Relaxed structures from a DFT study of the etch step *NbOCl + *Cl → NbOCl2(g) (the Nb is an adatom, and takes Cl from the terrace) on Nb(110) with 0.8 Cl per nm² on its terrace

They can include metastable forms and reference structures, such as a clean host or a free molecule. Learned potentials proposed many of the starting structures, and made any amorphous part.

A slab (2 Cl, 65 Nb and 1 O atoms), relaxed in r2SCAN+rVV10 with the first 32 atoms held:
68
Lattice="11.4108 0 0 -3.8036 10.7582 0 0 0 22.5" pbc="T T F"
Nb 0.951 1.345 6
Nb 3.804 1.345 6
Nb 6.656 1.345 6
Nb 9.509 1.345 6
Nb 0 4.034 6
Nb 2.853 4.034 6
Nb 5.705 4.034 6
Nb 8.558 4.034 6
Nb -0.951 6.724 6
Nb 1.902 6.724 6
Nb 4.755 6.724 6
Nb 7.607 6.724 6
Nb -1.902 9.413 6
Nb 0.951 9.413 6
Nb 3.804 9.413 6
Nb 6.656 9.413 6
Nb 0 0 8.329
Nb 2.853 0 8.329
Nb 5.705 0 8.329
Nb 8.558 0 8.329
Nb -0.951 2.69 8.329
Nb 1.902 2.69 8.329
Nb 4.755 2.69 8.329
Nb 7.607 2.69 8.329
Nb -1.902 5.379 8.329
Nb 0.951 5.379 8.329
Nb 3.804 5.379 8.329
Nb 6.656 5.379 8.329
Nb -2.853 8.069 8.329
Nb 0 8.069 8.329
Nb 2.853 8.069 8.329
Nb 5.705 8.069 8.329
Nb -0.021 3.999 10.62
Nb 2.84 4.002 10.602
Nb 5.749 3.989 10.623
Nb 1.89 6.746 10.628
Nb 4.788 6.78 10.611
Nb -1.889 9.434 10.646
Nb 6.648 1.325 10.669
Nb 9.512 1.324 10.664
Nb 0.953 1.351 10.663
Nb 3.814 1.359 10.702
Nb 8.574 4.025 10.665
Nb -0.995 6.736 10.695
Nb 7.606 6.724 10.706
Nb 0.924 9.42 10.681
Nb 3.791 9.42 10.676
Nb 6.655 9.412 10.674
Nb 3.94 5.461 12.674
Nb 2.816 0.006 12.898
Nb 5.661 0.001 12.89
Nb 11.394 0.029 12.883
Nb 7.631 2.625 12.902
Nb -0.871 2.694 12.891
Nb 0.917 5.383 12.863
Nb 9.449 5.371 12.905
Nb 4.757 10.701 12.911
Nb 1.947 2.796 13.02
Nb 6.754 5.253 12.977
Nb 2.813 8.018 12.998
Nb -0.058 8.09 13.014
Nb 5.658 8.08 13.03
Nb -2.851 8.169 12.981
Nb 4.818 2.704 13.057
O 1.428 7.022 14.262
Nb 2.657 5.413 14.767
Cl 7.275 6.952 14.824
Cl 3.278 3.02 15.304

A slab (2 Cl, 65 Nb and 1 O atoms), relaxed in r2SCAN+rVV10 with the first 32 atoms held:
68
Lattice="11.4108 0 0 -3.8036 10.7582 0 0 0 22.5" pbc="T T F"
Nb 0.951 1.345 6
Nb 3.804 1.345 6
Nb 6.656 1.345 6
Nb 9.509 1.345 6
Nb 0 4.034 6
Nb 2.853 4.034 6
Nb 5.705 4.034 6
Nb 8.558 4.034 6
Nb -0.951 6.724 6
Nb 1.902 6.724 6
Nb 4.755 6.724 6
Nb 7.607 6.724 6
Nb -1.902 9.413 6
Nb 0.951 9.413 6
Nb 3.804 9.413 6
Nb 6.656 9.413 6
Nb 0 0 8.329
Nb 2.853 0 8.329
Nb 5.705 0 8.329
Nb 8.558 0 8.329
Nb -0.951 2.69 8.329
Nb 1.902 2.69 8.329
Nb 4.755 2.69 8.329
Nb 7.607 2.69 8.329
Nb -1.902 5.379 8.329
Nb 0.951 5.379 8.329
Nb 3.804 5.379 8.329
Nb 6.656 5.379 8.329
Nb -2.853 8.069 8.329
Nb 0 8.069 8.329
Nb 2.853 8.069 8.329
Nb 5.705 8.069 8.329
Nb 9.535 1.313 10.638
Nb -0.026 4.004 10.619
Nb 2.84 4.009 10.631
Nb 7.596 6.732 10.639
Nb 1.895 6.751 10.628
Nb 4.787 6.764 10.624
Nb 6.66 9.413 10.636
Nb 6.668 1.318 10.681
Nb 0.947 1.357 10.66
Nb 3.799 1.369 10.699
Nb 5.759 3.995 10.724
Nb 8.572 4.013 10.668
Nb -1.01 6.743 10.67
Nb -1.91 9.432 10.657
Nb 0.912 9.433 10.689
Nb 3.8 9.41 10.675
Nb 3.913 5.493 12.735
Nb 0.879 5.411 12.844
Nb 2.793 0.045 12.891
Nb 5.675 0 12.859
Nb 11.404 0.015 12.916
Nb 7.747 2.547 12.938
Nb -0.869 2.666 12.894
Nb 9.395 5.427 12.873
Nb 8.467 8.129 12.926
Nb 4.827 10.685 12.907
Nb 1.92 2.792 13.025
Nb 6.801 5.37 13.007
Nb 2.804 8.006 12.998
Nb -0.105 8.11 13.007
Nb 5.723 8.077 12.978
Nb 4.776 2.638 13.123
O 1.348 7.09 14.243
Nb 2.504 5.442 14.782
Cl 6.446 3.648 14.854
Cl 3.12 3.071 15.353

A slab (2 Cl, 65 Nb and 1 O atoms), relaxed in r2SCAN+rVV10 with the first 32 atoms held:
68
Lattice="11.4108 0 0 -3.8036 10.7582 0 0 0 22.5" pbc="T T F"
Nb 0.951 1.345 6
Nb 3.804 1.345 6
Nb 6.656 1.345 6
Nb 9.509 1.345 6
Nb 0 4.034 6
Nb 2.853 4.034 6
Nb 5.705 4.034 6
Nb 8.558 4.034 6
Nb -0.951 6.724 6
Nb 1.902 6.724 6
Nb 4.755 6.724 6
Nb 7.607 6.724 6
Nb -1.902 9.413 6
Nb 0.951 9.413 6
Nb 3.804 9.413 6
Nb 6.656 9.413 6
Nb 0 0 8.329
Nb 2.853 0 8.329
Nb 5.705 0 8.329
Nb 8.558 0 8.329
Nb -0.951 2.69 8.329
Nb 1.902 2.69 8.329
Nb 4.755 2.69 8.329
Nb 7.607 2.69 8.329
Nb -1.902 5.379 8.329
Nb 0.951 5.379 8.329
Nb 3.804 5.379 8.329
Nb 6.656 5.379 8.329
Nb -2.853 8.069 8.329
Nb 0 8.069 8.329
Nb 2.853 8.069 8.329
Nb 5.705 8.069 8.329
Nb 0.954 1.346 10.622
Nb 9.522 1.336 10.633
Nb 6.664 1.355 10.621
Nb 0.025 4.022 10.63
Nb 5.733 3.99 10.643
Nb 4.747 6.72 10.606
Nb 3.783 1.343 10.67
Nb 2.871 4.035 10.703
Nb 8.601 4.006 10.662
Nb -0.956 6.717 10.659
Nb 7.625 6.719 10.657
Nb 1.88 6.756 10.72
Nb -1.929 9.427 10.681
Nb 0.915 9.418 10.721
Nb 6.645 9.436 10.654
Nb 3.758 9.454 10.651
Nb 5.645 8.153 12.809
Nb 2.735 0.029 12.945
Nb 11.39 0.04 12.925
Nb 8.493 0.06 12.935
Nb 1.893 2.646 12.911
Nb 7.714 2.592 12.917
Nb -0.891 2.661 12.913
Nb 4.822 2.67 12.906
Nb -1.738 5.301 12.905
Nb 6.78 5.334 12.897
Nb 3.898 5.35 12.916
Nb 5.68 0.104 12.971
Nb 0.904 5.383 12.954
Nb 8.448 8.023 13.021
Nb -0.146 8.05 12.986
Nb 2.819 8.152 13.004
O 6.983 6.991 14.22
Nb 5.021 6.716 14.781
Cl 0.576 9.672 14.811
Cl 2.474 6.388 14.942

A molecule (2 Cl, 1 Nb and 1 O atoms, net moment 1 μB), relaxed in r2SCAN+rVV10:
4
pbc="F F F"
Nb 0.141 0.01 0.069
O 1.345 -0.593 -0.946
Cl -1.007 -1.595 1.248
Cl -0.479 2.179 -0.371

A slab (2 Cl, 65 Nb and 1 O atoms), relaxed in r2SCAN+rVV10 with the first 32 atoms held:
68
Lattice="11.4108 0 0 -3.8036 10.7582 0 0 0 22.5" pbc="T T F"
Nb 0.951 1.345 6
Nb 3.804 1.345 6
Nb 6.656 1.345 6
Nb 9.509 1.345 6
Nb 0 4.034 6
Nb 2.853 4.034 6
Nb 5.705 4.034 6
Nb 8.558 4.034 6
Nb -0.951 6.724 6
Nb 1.902 6.724 6
Nb 4.755 6.724 6
Nb 7.607 6.724 6
Nb -1.902 9.413 6
Nb 0.951 9.413 6
Nb 3.804 9.413 6
Nb 6.656 9.413 6
Nb 0 0 8.329
Nb 2.853 0 8.329
Nb 5.705 0 8.329
Nb 8.558 0 8.329
Nb -0.951 2.69 8.329
Nb 1.902 2.69 8.329
Nb 4.755 2.69 8.329
Nb 7.607 2.69 8.329
Nb -1.902 5.379 8.329
Nb 0.951 5.379 8.329
Nb 3.804 5.379 8.329
Nb 6.656 5.379 8.329
Nb -2.853 8.069 8.329
Nb 0 8.069 8.329
Nb 2.853 8.069 8.329
Nb 5.705 8.069 8.329
Nb -0.022 4.014 10.624
Nb 2.816 3.983 10.605
Nb 5.768 3.993 10.643
Nb 1.883 6.759 10.629
Nb 4.795 6.8 10.598
Nb 0.95 1.346 10.678
Nb 6.655 1.326 10.675
Nb 9.517 1.328 10.65
Nb 3.812 1.35 10.707
Nb 8.581 4.022 10.653
Nb -0.987 6.742 10.689
Nb 7.608 6.726 10.673
Nb -1.902 9.416 10.678
Nb 0.921 9.431 10.7
Nb 3.794 9.429 10.689
Nb 6.655 9.409 10.677
Nb 3.942 5.389 12.589
Nb 2.784 0.027 12.907
Nb 5.656 0.018 12.916
Nb 11.382 0.015 12.909
Nb 7.655 2.63 12.905
Nb -0.872 2.692 12.887
Nb 6.802 5.307 12.904
Nb 0.939 5.409 12.877
Nb 9.43 5.415 12.898
Nb 8.494 8.134 12.938
Nb 4.779 10.739 12.884
Nb 4.824 2.652 13.046
Nb -0.038 8.095 13.021
Nb 2.802 8.067 13.032
Nb 1.928 2.792 13.05
Nb 5.677 8.036 13.081
O 1.426 6.965 14.251
Nb 2.93 5.55 14.763
Cl 3.277 3.119 15.304
Cl 4.174 7.814 15.274

A slab (2 Cl, 65 Nb and 1 O atoms), relaxed in r2SCAN+rVV10 with the first 32 atoms held:
68
Lattice="11.4108 0 0 -3.8036 10.7582 0 0 0 22.5" pbc="T T F"
Nb 0.951 1.345 6
Nb 3.804 1.345 6
Nb 6.656 1.345 6
Nb 9.509 1.345 6
Nb 0 4.034 6
Nb 2.853 4.034 6
Nb 5.705 4.034 6
Nb 8.558 4.034 6
Nb -0.951 6.724 6
Nb 1.902 6.724 6
Nb 4.755 6.724 6
Nb 7.607 6.724 6
Nb -1.902 9.413 6
Nb 0.951 9.413 6
Nb 3.804 9.413 6
Nb 6.656 9.413 6
Nb 0 0 8.329
Nb 2.853 0 8.329
Nb 5.705 0 8.329
Nb 8.558 0 8.329
Nb -0.951 2.69 8.329
Nb 1.902 2.69 8.329
Nb 4.755 2.69 8.329
Nb 7.607 2.69 8.329
Nb -1.902 5.379 8.329
Nb 0.951 5.379 8.329
Nb 3.804 5.379 8.329
Nb 6.656 5.379 8.329
Nb -2.853 8.069 8.329
Nb 0 8.069 8.329
Nb 2.853 8.069 8.329
Nb 5.705 8.069 8.329
Nb 0.935 1.327 10.639
Nb 6.672 1.338 10.644
Nb 9.526 1.34 10.626
Nb 8.586 4.038 10.648
Nb 1.879 6.718 10.61
Nb 3.803 9.442 10.637
Nb 3.788 1.354 10.659
Nb 0.011 4.047 10.686
Nb 2.871 4.012 10.694
Nb 5.733 4.008 10.684
Nb 4.776 6.719 10.659
Nb 7.602 6.736 10.668
Nb -0.982 6.756 10.678
Nb -1.922 9.416 10.684
Nb 0.897 9.45 10.662
Nb 6.649 9.409 10.67
Nb 2.782 8.163 12.754
Nb 5.659 0.049 12.888
Nb 8.569 0.015 12.907
Nb 11.346 0.003 12.899
Nb 2.748 0.076 12.928
Nb 4.864 2.579 12.927
Nb 7.69 2.634 12.903
Nb -0.946 2.672 12.897
Nb 1.911 2.658 12.943
Nb 6.794 5.306 12.874
Nb -1.893 5.427 12.885
Nb 0.943 5.431 12.921
Nb 3.96 5.378 12.967
Nb 5.585 7.997 13.042
Nb 8.461 8.108 12.953
Nb -0.125 8.151 13.165
O 4.046 7.075 14.238
Cl 2.441 4.38 14.896
Nb 2.025 6.979 14.851
Cl 0.114 8.159 15.737

A slab (2 Cl, 65 Nb and 1 O atoms), relaxed in r2SCAN+rVV10 with the first 32 atoms held:
68
Lattice="11.4108 0 0 -3.8036 10.7582 0 0 0 22.5" pbc="T T F"
Nb 0.951 1.345 6
Nb 3.804 1.345 6
Nb 6.656 1.345 6
Nb 9.509 1.345 6
Nb 0 4.034 6
Nb 2.853 4.034 6
Nb 5.705 4.034 6
Nb 8.558 4.034 6
Nb -0.951 6.724 6
Nb 1.902 6.724 6
Nb 4.755 6.724 6
Nb 7.607 6.724 6
Nb -1.902 9.413 6
Nb 0.951 9.413 6
Nb 3.804 9.413 6
Nb 6.656 9.413 6
Nb 0 0 8.329
Nb 2.853 0 8.329
Nb 5.705 0 8.329
Nb 8.558 0 8.329
Nb -0.951 2.69 8.329
Nb 1.902 2.69 8.329
Nb 4.755 2.69 8.329
Nb 7.607 2.69 8.329
Nb -1.902 5.379 8.329
Nb 0.951 5.379 8.329
Nb 3.804 5.379 8.329
Nb 6.656 5.379 8.329
Nb -2.853 8.069 8.329
Nb 0 8.069 8.329
Nb 2.853 8.069 8.329
Nb 5.705 8.069 8.329
Nb 0.931 1.352 10.646
Nb 9.502 1.362 10.627
Nb 2.871 3.991 10.616
Nb 1.895 6.683 10.579
Nb 3.847 9.449 10.603
Nb 3.811 1.343 10.663
Nb 6.66 1.344 10.667
Nb 0.014 4.047 10.698
Nb 5.729 4.009 10.683
Nb 8.568 4.032 10.668
Nb -0.981 6.738 10.715
Nb 4.802 6.696 10.67
Nb 7.616 6.704 10.709
Nb -1.947 9.42 10.685
Nb 0.924 9.441 10.656
Nb 6.643 9.419 10.652
Nb 2.942 8.108 12.656
Nb 8.585 0.01 12.91
Nb 11.312 0.037 12.903
Nb 2.73 0.084 12.874
Nb 4.807 2.607 12.938
Nb -0.94 2.673 12.907
Nb 1.93 2.709 12.911
Nb 7.625 2.662 12.891
Nb 3.846 5.269 12.949
Nb 1.089 5.383 12.943
Nb 8.422 8.119 12.942
Nb 6.762 5.294 12.985
Nb -1.854 5.401 12.98
Nb -0.04 8.218 13.01
Nb 1.83 10.675 13.029
Nb 5.709 8.056 13.055
O 1.569 8.881 14.221
Nb 2.438 7.024 14.778
Cl -0.213 6.447 14.973
Cl 4.961 6.333 15.051
